Relaxed structures: PdTl2Cl6

In PdTl2Cl6, one Tl atom in 8 was replaced by Al or Sn. All runs used one cell of 36 atoms, in which the atoms and the lattice relaxed.

PdTl2Cl6 (Fm-3m), relaxed in PBEsol:
{"group": "Fm-3m", "cell": {"a": 9.662}, "sites": [["Cl", "24e", 0, 0, 0.239], ["Pd", "4a", 0, 0, 0], ["Tl", "8c", 0.25, 0.25, 0.25]]}

PdTl2Cl6 (Fm-3m), relaxed in PBE0:
{"group": "Fm-3m", "cell": {"a": 9.973}, "sites": [["Cl", "24e", 0, 0, 0.2318], ["Pd", "4a", 0, 0, 0], ["Tl", "8c", 0.25, 0.25, 0.25]]}

PdTl2Cl6 (Fm-3m), relaxed in HSE06:
{"group": "Fm-3m", "cell": {"a": 9.99}, "sites": [["Cl", "24e", 0, 0, 0.2314], ["Pd", "4a", 0, 0, 0], ["Tl", "8c", 0.25, 0.25, 0.25]]}

Al substituting for Tl in PdTl2Cl6 (Fm-3m), 1 in 8, relaxed in PBEsol (doubtful: the result may have an error that comes from the set-up or the analysis):
36
Lattice="9.5569 -0.3668 0.0369 0.3668 -10.4674 -0.1828 -0.0369 -0.1828 -9.7667" pbc="T T T"
Cl 1.997 -5.405 -9.684
Cl 9.312 -3.035 -9.66
Cl 7.101 -0.653 -9.711
Pd 9.419 -0.715 -9.725
Cl 7.963 -6.092 -9.279
Al 4.028 -5.299 -9.071
Tl 7.796 -8.509 -7.35
Cl 9.417 -0.672 -7.418
Tl 7.031 -2.982 -7.229
Tl 2.182 -2.466 -7.167
Cl 4.775 -0.452 -7.099
Cl 4.391 -5.349 -6.987
Cl 0.765 -5.413 -6.894
Cl 7.371 -5.778 -5.682
Cl 5.239 -8.579 -4.956
Cl 9.411 -3.371 -4.845
Cl 4.606 -2.736 -4.755
Cl 7.039 -0.541 -4.795
Pd 4.724 -0.416 -4.8
Cl 2.419 -0.293 -4.805
Cl 9.566 -8.002 -4.652
Pd 9.466 -5.69 -4.749
Cl 2.055 -5.258 -3.895
Cl 5.245 -5.852 -3.12
Tl 2.798 -8.133 -2.894
Tl 7.487 -8.816 -2.528
Cl 8.719 -5.503 -2.454
Tl 6.999 -2.729 -2.511
Cl 4.673 -0.401 -2.473
Tl 2.195 -2.507 -2.323
Cl 9.46 -0.582 -2.277
Pd 6.739 -6.076 -1.403
Cl 0.319 -8.323 -0.259
Cl 5.017 -6.953 -0.132
Cl 4.888 -3.286 -0.091
Cl 2.204 -0.247 0.002

Al substituting for Tl in PdTl2Cl6 (Fm-3m), 1 in 8, relaxed in r2SCAN (doubtful: the result may have an error that comes from the set-up or the analysis):
36
Lattice="9.7011 -0.3004 0.0431 0.296 -10.5637 -0.2203 -0.0457 -0.2172 -9.9316" pbc="T T T"
Cl 5.086 -7.205 -9.983
Cl 2.062 -5.513 -9.947
Cl 7.209 -0.618 -9.899
Cl 9.469 -2.999 -9.842
Cl 8.069 -6.057 -9.402
Al 4.054 -5.38 -9.239
Cl 9.541 -0.616 -7.582
Tl 7.813 -8.535 -7.5
Tl 7.146 -3.041 -7.396
Tl 2.203 -2.5 -7.28
Cl 4.815 -0.457 -7.222
Cl 4.336 -5.393 -7.145
Cl 0.675 -5.477 -7.002
Cl 7.43 -5.805 -5.687
Cl 5.186 -8.646 -5.137
Cl 9.503 -3.357 -4.917
Cl 7.107 -0.506 -4.898
Pd 4.768 -0.402 -4.906
Cl 2.446 -0.295 -4.905
Pd 9.569 -5.695 -4.824
Cl 4.674 -2.739 -4.843
Cl 9.685 -8.025 -4.732
Cl 2.05 -5.305 -4.032
Cl 5.309 -5.89 -3.078
Tl 2.753 -8.199 -2.874
Tl 7.477 -8.826 -2.673
Tl 7.102 -2.708 -2.565
Cl 4.724 -0.368 -2.557
Cl 8.84 -5.531 -2.49
Tl 2.23 -2.564 -2.363
Cl 9.602 -0.507 -2.317
Pd 6.84 -6.058 -1.364
Cl 9.928 -8.686 -0.283
Cl 4.953 -3.339 -0.079
Pd 9.595 -0.446 0.023
Cl 2.218 -0.208 -0.019

Al substituting for Tl in PdTl2Cl6 (Fm-3m), 1 in 8, relaxed in PBE0 (doubtful: the result may have an error that comes from the set-up or the analysis):
36
Lattice="9.958 -0.1526 0.0908 0.1274 -10.9979 -0.4766 -0.1068 -0.4625 -10.168" pbc="T T T"
Cl 2.089 -5.931 -10.156
Cl 5.187 -7.499 -10.115
Cl 9.683 -3.106 -10.073
Cl 8.12 -6.173 -9.754
Al 4.087 -5.664 -9.521
Tl 8.385 -8.531 -7.875
Cl 9.635 -0.692 -7.886
Tl 7.194 -3.128 -7.574
Cl 4.356 -5.439 -7.435
Tl 2.127 -2.628 -7.423
Cl 4.796 -0.735 -7.329
Cl 0.569 -5.747 -7.099
Cl 7.564 -5.99 -5.85
Cl 5 -9.255 -5.658
Cl 7.126 -0.607 -5.068
Cl 9.55 -3.526 -5.025
Pd 4.806 -0.559 -5.036
Cl 2.497 -0.496 -5.001
Pd 9.658 -5.837 -4.917
Cl 4.763 -2.871 -4.855
Cl 9.826 -8.145 -4.841
Cl 1.837 -5.539 -4.11
Tl 2.715 -8.617 -3.269
Tl 7.389 -9.262 -3.159
Cl 5.528 -6.717 -3.135
Cl 4.802 -0.409 -2.71
Cl 8.874 -5.713 -2.622
Tl 7.39 -2.641 -2.565
Tl 2.27 -2.678 -2.414
Cl 9.847 -0.462 -2.343
Pd 6.954 -6.289 -1.397
Cl 9.902 -9.021 -0.641
Cl 4.996 -3.455 -0.318
Cl 7.472 -0.364 -0.059
Cl 2.145 -0.19 -0.079
Pd 9.793 -0.334 -0.024

Sn substituting for Tl in PdTl2Cl6 (Fm-3m), 1 in 8, relaxed in PBEsol (doubtful: the result may have an error that comes from the set-up or the analysis):
36
Lattice="9.5361 0.005 0.0067 -0.005 -9.5383 0.0058 -0.0067 0.0058 -9.8023" pbc="T T T"
Cl 2.361 -4.854 -9.755
Pd 0.006 -9.497 -9.734
Cl 7.221 -9.496 -9.7
Cl 2.354 -9.414 -9.722
Cl 0.07 -7.143 -9.747
Cl 4.635 -7.135 -9.726
Pd 4.715 -4.787 -9.734
Cl 7.036 -4.791 -9.679
Cl 4.717 -2.465 -9.702
Cl 0.018 -2.279 -9.694
Sn 2.321 -7.094 -8.127
Cl 0.087 -9.396 -7.418
Cl 4.603 -4.876 -7.418
Tl 7.126 -2.357 -7.353
Cl 4.677 -9.455 -7.184
Tl 7.113 -7.149 -7.211
Cl 0.11 -4.884 -7.201
Tl 2.375 -2.352 -7.217
Pd 4.747 -9.527 -4.866
Pd 0.005 -4.783 -4.883
Cl 7.22 -4.771 -4.944
Cl -0.003 -2.462 -4.945
Cl 4.758 -2.31 -4.917
Cl 7.074 0.006 -4.914
Cl 4.763 -7.208 -4.822
Cl 9.523 -7.096 -4.812
Cl 2.322 -4.764 -4.813
Cl 2.433 -0.004 -4.83
Tl 2.376 -7.157 -2.698
Tl 7.134 -7.146 -2.584
Cl 9.47 -4.712 -2.561
Tl 2.372 -2.375 -2.59
Cl 4.795 -0.033 -2.554
Tl 7.137 -2.373 -2.363
Cl 4.778 -4.757 -2.25
Cl 9.523 -0.008 -2.25

Sn substituting for Tl in PdTl2Cl6 (Fm-3m), 1 in 8, relaxed in HSE06 (doubtful: the result may have an error that comes from the set-up or the analysis):
36
Lattice="9.9059 -0.0412 0.0078 0.0412 -9.9042 0.01 -0.0079 0.0101 -10.171" pbc="T T T"
Cl 7.637 -9.858 -10.109
Pd 0.067 -9.842 -10.089
Cl 0.17 -7.416 -10.055
Cl 7.277 -5.051 -10.111
Pd 4.905 -5.004 -10.092
Cl 4.894 -2.664 -10.109
Cl 0.058 -2.307 -10.107
Cl 2.449 -9.729 -10.031
Cl 4.776 -7.392 -10.043
Cl 2.475 -5.095 -10.043
Sn 2.44 -7.37 -8.596
Cl 0.057 -9.829 -7.792
Cl 4.902 -5.004 -7.795
Tl 7.441 -2.514 -7.719
Tl 7.435 -7.443 -7.52
Tl 2.471 -2.461 -7.53
Cl 9.919 -4.996 -7.354
Cl 4.958 -0.026 -7.354
Cl 5.011 -7.623 -5.032
Cl 9.893 -7.29 -5.028
Cl 7.595 -4.979 -5.043
Pd 9.905 -4.977 -5.037
Cl 2.311 -4.923 -5.041
Cl 9.903 -2.668 -5.048
Cl 4.958 -2.34 -5.045
Cl 2.646 -0.043 -5.047
Pd 4.96 -0.032 -5.044
Cl 7.266 -0.03 -5.041
Tl 2.497 -7.433 -2.923
Cl 9.902 -4.97 -2.72
Tl 2.473 -2.48 -2.658
Cl 4.954 -0.032 -2.731
Tl 7.45 -7.447 -2.645
Tl 7.451 -2.527 -2.317
Cl 0.092 -9.848 -2.22
Cl 4.9 -5.022 -2.222
